Relaxed crystal structures

Tb6NiBr10 (P-1), relaxed in r2SCAN+rVV10:
{"group": "P-1", "cell": {"a": 7.209, "b": 9.009, "c": 9.011, "alpha": 108.61, "beta": 97.26, "gamma": 106.09}, "sites": [["Tb", "2i", 0.0246, 0.7, 0.905], ["Tb", "2i", 0.1212, 0.0415, 0.7518], ["Tb", "2i", 0.3636, 0.1381, 0.1794], ["Ni", "1a", 0, 0, 0], ["Br", "2i", 0.0882, 0.3704, 0.8194], ["Br", "2i", 0.2042, 0.7311, 0.6398], ["Br", "2i", 0.2665, 0.0867, 0.4648], ["Br", "2i", 0.3699, 0.4681, 0.277], ["Br", "2i", 0.4493, 0.8169, 0.0886]]}

Tb6PtBr10 (P-1), relaxed in r2SCAN+rVV10:
{"group": "P-1", "cell": {"a": 7.248, "b": 9.101, "c": 9.107, "alpha": 108.94, "beta": 97.19, "gamma": 106.28}, "sites": [["Tb", "2i", 0.0216, 0.6916, 0.9006], ["Tb", "2i", 0.1251, 0.0421, 0.7461], ["Tb", "2i", 0.3738, 0.1439, 0.185], ["Pt", "1a", 0, 0, 0], ["Br", "2i", 0.0909, 0.3702, 0.8218], ["Br", "2i", 0.1987, 0.7285, 0.6368], ["Br", "2i", 0.2673, 0.084, 0.4631], ["Br", "2i", 0.3738, 0.4706, 0.2787], ["Br", "2i", 0.4481, 0.8187, 0.0871]]}

Tb6PtI10 (P-1), relaxed in r2SCAN+rVV10:
{"group": "P-1", "cell": {"a": 7.626, "b": 9.602, "c": 9.619, "alpha": 107.65, "beta": 97.16, "gamma": 105.17}, "sites": [["Tb", "2i", 0.0271, 0.7083, 0.9115], ["Tb", "2i", 0.1151, 0.0388, 0.7542], ["Tb", "2i", 0.356, 0.1292, 0.1691], ["Pt", "1a", 0, 0, 0], ["I", "2i", 0.0879, 0.3726, 0.8147], ["I", "2i", 0.2108, 0.7318, 0.6416], ["I", "2i", 0.27, 0.0899, 0.4672], ["I", "2i", 0.3659, 0.463, 0.277], ["I", "2i", 0.4513, 0.8119, 0.0937]]}

PtSc6Cl10 (P-1), relaxed in r2SCAN:
{"group": "P-1", "cell": {"a": 6.589, "b": 8.311, "c": 8.353, "alpha": 107.89, "beta": 96.79, "gamma": 104.96}, "sites": [["Sc", "2i", 0.029, 0.6876, 0.9003], ["Sc", "2i", 0.1326, 0.0492, 0.7426], ["Sc", "2i", 0.3754, 0.143, 0.1874], ["Pt", "1a", 0, 0, 0], ["Cl", "2i", 0.0896, 0.3709, 0.8294], ["Cl", "2i", 0.2121, 0.7424, 0.651], ["Cl", "2i", 0.2506, 0.0818, 0.4559], ["Cl", "2i", 0.3494, 0.4512, 0.2741], ["Cl", "2i", 0.4543, 0.824, 0.0855]]}

Lu6PdCl10 (P-1), relaxed in r2SCAN:
{"group": "P-1", "cell": {"a": 6.938, "b": 8.646, "c": 8.681, "alpha": 108.68, "beta": 96.67, "gamma": 105.94}, "sites": [["Lu", "2i", 0.0247, 0.6883, 0.8964], ["Lu", "2i", 0.1351, 0.0511, 0.7484], ["Lu", "2i", 0.3699, 0.1447, 0.1899], ["Pd", "1a", 0, 0, 0], ["Cl", "2i", 0.0921, 0.3767, 0.8322], ["Cl", "2i", 0.2191, 0.7425, 0.6499], ["Cl", "2i", 0.2476, 0.0789, 0.4605], ["Cl", "2i", 0.3566, 0.4609, 0.28], ["Cl", "2i", 0.4498, 0.8238, 0.0831]]}

Dy6PtCl10 (P-1), relaxed in r2SCAN+rVV10:
{"group": "P-1", "cell": {"a": 6.982, "b": 8.745, "c": 8.734, "alpha": 110.55, "beta": 96.89, "gamma": 107.55}, "sites": [["Dy", "2i", 0.0128, 0.6772, 0.886], ["Dy", "2i", 0.1377, 0.0494, 0.7448], ["Dy", "2i", 0.3853, 0.1542, 0.2], ["Pt", "1a", 0, 0, 0], ["Cl", "2i", 0.0983, 0.3725, 0.8348], ["Cl", "2i", 0.1914, 0.7286, 0.6327], ["Cl", "2i", 0.2586, 0.0741, 0.4572], ["Cl", "2i", 0.3837, 0.4777, 0.2863], ["Cl", "2i", 0.443, 0.8236, 0.0777]]}
